Relaxed structures from a DFT study of Hf(NMe2)4 adsorbed on a free monolayer of WSe2

They can include metastable forms and reference structures, such as a clean host or a free molecule. Learned potentials proposed many of the starting structures, and made any amorphous part.

A slab (C8H24HfN4Se32W16), relaxed in r2SCAN+rVV10 with the first atom held:
85
Lattice="13.1999 0 0 -6.5999 11.4314 0 0 0 27" pbc="T T F"
Se 1.65 0.953 5
Se 4.951 0.954 5.008
Se 8.251 0.954 5.01
Se 11.546 0.953 5.004
Se 0 3.816 5
Se 3.302 3.812 5.007
Se 6.601 3.813 5.01
Se 9.9 3.813 5.009
Se -1.649 6.671 5.007
Se 1.65 6.672 5.006
Se 4.952 6.669 5.009
Se 8.249 6.67 5.01
Se -3.299 9.529 5.008
Se 0.001 9.529 5.01
Se 3.3 9.529 5.01
Se 6.598 9.528 5.01
W -0.001 1.908 6.66
W 3.298 1.906 6.669
W 6.602 1.908 6.672
W 9.902 1.908 6.673
W -1.648 4.765 6.671
W 1.65 4.765 6.668
W 4.951 4.764 6.674
W 8.251 4.766 6.675
W -3.3 7.622 6.671
W 0.001 7.623 6.673
W 3.3 7.621 6.671
W 6.6 7.623 6.675
W -4.95 10.483 6.671
W -1.65 10.481 6.673
W 1.651 10.481 6.675
W 4.949 10.484 6.675
Se 1.64 0.96 8.33
Se 4.95 0.957 8.335
Se 8.252 0.956 8.34
Se 11.557 0.964 8.337
Se 0.005 3.806 8.329
Se 3.297 3.81 8.337
Se 6.601 3.812 8.339
Se 9.903 3.813 8.339
Se -1.649 6.67 8.336
Se 1.65 6.668 8.336
Se 4.949 6.67 8.339
Se 8.251 6.671 8.339
Se -3.301 9.527 8.335
Se 0 9.528 8.339
Se 3.3 9.524 8.336
Se 6.601 9.531 8.338
H 3.196 0.044 10.657
H -1.153 4.83 10.714
H 5.102 10.574 10.938
H 3.461 11.223 10.87
H 1.359 4.697 10.998
H -5.155 9.766 11.208
H 3.008 1.684 11.281
C 2.886 0.628 11.537
H 11.053 3.631 11.554
C -1.251 4.25 11.645
C 4.291 10.978 11.552
N 1.526 0.335 11.914
N -0.088 3.431 11.891
C 1.124 4.218 11.962
C -5.274 10.346 12.136
H 1.983 3.593 12.233
H 3.934 10.173 12.214
H 3.595 0.386 12.344
N 11.323 0.707 12.289
H 9.414 1.609 12.437
Hf -0.017 1.507 12.543
H -1.414 4.981 12.453
H 6.915 10.144 12.514
H 1.049 5.016 12.717
H -4.562 9.941 12.872
C 10.243 1.268 13.076
H 10.587 2.132 13.655
H 9.833 0.539 13.791
N 0.283 1.753 14.547
H -0.69 3.611 14.659
H -5.264 11.384 14.809
C -0.215 2.874 15.313
C 0.964 0.797 15.395
H 1.827 1.251 15.906
H 0.595 3.386 15.855
H -0.958 2.563 16.065
H 0.3 0.396 16.176

A slab (C8H24HfN4Se32W16), relaxed in r2SCAN+rVV10 with the first atom held:
85
Lattice="13.1999 0 0 -6.5999 11.4314 0 0 0 27" pbc="T T F"
Se 1.65 0.953 5
Se 4.949 0.953 5
Se 8.249 0.956 4.997
Se 11.549 0.952 5
Se -0.001 3.808 4.999
Se 3.3 3.81 5
Se 6.6 3.811 5.002
Se 9.898 3.808 5.002
Se -1.653 6.664 4.996
Se 1.651 6.665 4.989
Se 4.954 6.665 4.996
Se 8.251 6.666 5.001
Se -3.3 9.525 4.999
Se -0.003 9.525 4.989
Se 3.301 9.527 4.988
Se 6.601 9.524 4.998
W -0.001 1.903 6.664
W 3.299 1.905 6.665
W 6.6 1.905 6.664
W 9.899 1.903 6.666
W -1.651 4.761 6.664
W 1.65 4.764 6.662
W 4.949 4.763 6.665
W 8.25 4.762 6.667
W -3.299 7.62 6.664
W 0.002 7.619 6.653
W 3.3 7.622 6.653
W 6.6 7.619 6.664
W -4.949 10.479 6.663
W -1.648 10.477 6.662
W 1.648 10.477 6.652
W 4.948 10.476 6.66
Se 8.248 0.945 8.328
Se 11.549 0.947 8.33
Se 1.649 0.951 8.33
Se 4.95 0.951 8.328
Se -0.001 3.809 8.327
Se 3.298 3.812 8.33
Se 6.598 3.809 8.331
Se 9.901 3.808 8.331
Se -1.644 6.669 8.326
Se 1.654 6.678 8.319
Se 4.944 6.671 8.328
Se 8.25 6.668 8.331
Se -3.298 9.525 8.328
Se 0.007 9.518 8.319
Se 3.29 9.524 8.318
Se 6.6 9.525 8.326
H 1.58 4.928 10.73
H 4.798 10.037 10.732
H -1.51 10.364 10.693
H 0.153 5.921 11.034
H 4.551 8.356 11.223
H -1.955 7.986 11.329
H -0.027 11.134 11.265
H 9.666 0.307 11.382
C 1.056 5.518 11.498
C 4.457 9.392 11.557
C -0.835 10.458 11.556
H 3.751 5.582 11.773
N 3.098 9.69 11.935
N 1.893 6.573 12.012
N -0.315 9.175 11.963
C -1.38 8.229 12.236
H 0.751 4.81 12.287
C 2.926 11.093 12.263
H 5.159 9.554 12.392
H -1.412 10.938 12.362
Hf 1.534 8.522 12.498
C 3.13 6.045 12.556
H -0.979 7.284 12.626
H 1.918 11.284 12.651
H 3.731 6.84 13.015
H -2.089 8.613 12.985
H 3.637 11.422 13.036
H 2.95 5.286 13.332
N 1.607 8.667 14.537
H 3.7 8.85 14.599
H -0.465 8.55 14.865
C 2.847 8.758 15.277
C 0.47 8.605 15.428
H 3.017 7.875 15.913
H 2.859 9.638 15.94
H 0.513 7.727 16.092
H 0.412 9.494 16.075

A slab (C8H24HfN4Se32W16), relaxed in r2SCAN+rVV10 with the first atom held:
85
Lattice="13.1999 0 0 -6.5999 11.4314 0 0 0 27" pbc="T T F"
Se 1.65 0.953 5
Se 4.953 0.954 4.998
Se 8.253 0.953 5.004
Se 11.55 0.953 5.005
Se 0.001 3.809 5.002
Se 3.303 3.81 5
Se 6.603 3.81 5.002
Se 9.901 3.809 5.004
Se -1.647 6.664 4.996
Se 1.653 6.667 4.999
Se 4.952 6.667 5
Se 8.25 6.665 4.998
Se -3.3 9.527 4.994
Se 0.005 9.526 4.997
Se 3.302 9.526 5.003
Se 6.599 9.526 5
W 0.001 1.905 6.667
W 3.301 1.904 6.663
W 6.602 1.907 6.666
W 9.901 1.905 6.67
W -1.648 4.763 6.667
W 1.652 4.762 6.664
W 4.953 4.761 6.665
W 8.25 4.761 6.667
W -3.296 7.622 6.657
W 0.001 7.621 6.66
W 3.302 7.62 6.665
W 6.601 7.621 6.663
W -4.948 10.477 6.662
W -1.648 10.476 6.657
W 1.651 10.478 6.667
W 4.951 10.478 6.668
Se 1.652 0.95 8.33
Se 4.951 0.946 8.32
Se 8.249 0.952 8.334
Se 11.552 0.952 8.334
Se 0.003 3.811 8.332
Se 3.303 3.809 8.329
Se 6.599 3.81 8.34
Se 9.901 3.812 8.334
Se -1.649 6.67 8.327
Se 1.649 6.669 8.325
Se 4.952 6.666 8.33
Se 8.257 6.673 8.319
Se -3.297 9.525 8.325
Se -0.001 9.525 8.327
Se 3.301 9.523 8.332
Se 6.603 9.525 8.331
H 3.448 1.844 10.661
H 6.695 7.376 10.705
H 8.105 5.25 10.825
H 3.474 5.571 10.877
H 5.985 1.561 11.001
H 1.796 5.568 11.428
H 2.733 7.078 11.424
C 2.791 5.997 11.629
C 3.407 2.212 11.698
H 2.596 2.944 11.756
C 6.411 7.18 11.751
C 7.792 5.225 11.88
H 5.401 7.572 11.897
C 5.754 1.853 12.037
N 4.659 2.799 12.114
N 6.466 5.772 12.074
H 7.837 4.181 12.206
H 3.131 1.352 12.328
H 7.098 7.769 12.38
H 6.668 2.276 12.469
H 8.547 5.782 12.456
H 5.53 0.931 12.595
Hf 4.98 4.651 12.923
N 3.26 5.711 12.968
H 1.38 5.856 13.92
H 2.326 7.351 13.914
C 2.402 6.257 13.992
N 5.595 4.302 14.828
H 4.538 2.497 15.021
H 2.794 6.013 14.98
H 6.815 6.006 14.961
C 5.21 3.136 15.598
C 6.518 5.144 15.562
H 7.431 4.596 15.841
H 6.086 2.533 15.884
H 4.694 3.417 16.528
H 6.07 5.519 16.494

A slab (C8H24HfN4Se32W16), relaxed in r2SCAN+rVV10 with the first atom held:
85
Lattice="13.1999 0 0 -6.5999 11.4314 0 0 0 27" pbc="T T F"
Se 1.65 0.953 5
Se 4.954 0.954 5.001
Se 8.255 0.956 5
Se 11.553 0.956 5.002
Se 0.002 3.814 5.002
Se 3.302 3.813 4.997
Se 6.607 3.811 5.001
Se 9.904 3.814 5.004
Se -1.646 6.672 5.006
Se 1.653 6.673 5
Se 4.957 6.67 4.998
Se 8.255 6.671 5.004
Se -3.298 9.528 5.005
Se 0 9.528 5.002
Se 3.304 9.53 4.998
Se 6.602 9.529 5.003
W 0.004 1.909 6.666
W 3.301 1.909 6.661
W 6.606 1.907 6.665
W 9.904 1.908 6.666
W -1.646 4.766 6.669
W 1.654 4.766 6.664
W 4.954 4.762 6.661
W 8.254 4.765 6.668
W -3.296 7.624 6.67
W 0.005 7.626 6.669
W 3.307 7.624 6.661
W 6.604 7.623 6.667
W -4.949 10.482 6.668
W -1.648 10.481 6.668
W 1.652 10.481 6.662
W 4.951 10.481 6.667
Se 1.654 0.956 8.331
Se 4.95 0.96 8.325
Se 8.257 0.951 8.332
Se 11.554 0.957 8.331
Se 0.006 3.815 8.332
Se 3.304 3.813 8.328
Se 6.602 3.811 8.331
Se 9.904 3.812 8.333
Se -1.645 6.672 8.335
Se 1.662 6.671 8.327
Se 4.954 6.665 8.325
Se 8.253 6.671 8.334
Se -3.299 9.529 8.334
Se 0.007 9.533 8.335
Se 3.296 9.528 8.327
Se 6.599 9.529 8.334
H 4.371 8.275 10.728
H -1.677 10.682 10.681
H 4.3 10.738 10.81
H 6.624 1.095 10.926
H 0.348 7.808 10.882
H 0.697 6.157 11.407
H -0.931 6.837 11.62
C 0.144 7.071 11.675
C 3.951 8.255 11.746
C -1.454 10.415 11.726
H 3.357 7.343 11.846
H -1.634 9.342 11.837
C 3.916 10.638 11.838
H 9.911 0.096 12.044
C 6.747 0.743 11.963
N 3.147 9.426 12.012
N -0.097 10.754 12.089
H 7.766 0.997 12.275
H 4.808 8.182 12.436
H -2.189 10.946 12.352
H 4.789 10.668 12.51
H 6.056 1.329 12.588
Hf 1.287 9.462 12.869
N 0.528 7.59 12.971
H 0.82 5.719 13.907
C 0.264 6.659 14.041
H -0.803 6.397 14.097
H 3.627 9.456 14.834
N 1.631 10.104 14.764
H 0.558 7.093 14.998
H -0.286 10.922 15.021
C 2.894 9.966 15.462
C 0.651 10.803 15.57
H 3.311 10.946 15.741
H 7.603 0.374 15.858
H 2.781 9.387 16.39
H 0.431 10.258 16.501

The free adsorbate (C8H24HfN4), relaxed in r2SCAN+rVV10:
37
C8H24HfN4
Hf 0.014 -0.004 -0.019
C 1.353 -2.608 -0.474
N 1.428 -1.208 -0.842
C 2.494 -0.943 -1.778
H 1.193 -3.254 -1.351
H 2.268 -2.954 0.028
H 0.516 -2.786 0.213
H 2.37 -1.516 -2.71
H 3.478 -1.211 -1.364
H 2.517 0.116 -2.04
C -2.96 -0.764 0.545
N -1.831 -0.794 -0.359
C -2.125 -1.548 -1.56
H -3.261 -1.776 0.855
H -2.715 -0.202 1.449
H -3.839 -0.292 0.081
H -1.254 -1.579 -2.221
H -2.957 -1.104 -2.126
H -2.408 -2.588 -1.331
C 1.131 -0.605 2.862
N 0.314 0.205 1.988
C -0.301 1.308 2.697
H 1.597 -1.423 2.308
H 0.541 -1.046 3.68
H 1.938 -0.017 3.327
H -0.89 1.929 2.013
H -0.976 0.959 3.493
H 0.449 1.96 3.169
C 1.245 2.639 -0.56
N 0.089 1.829 -0.889
C -0.84 2.528 -1.746
H 0.963 3.571 -0.047
H 1.924 2.095 0.108
H 1.82 2.917 -1.455
H -1.701 1.896 -1.967
H -1.21 3.453 -1.278
H -0.374 2.816 -2.7
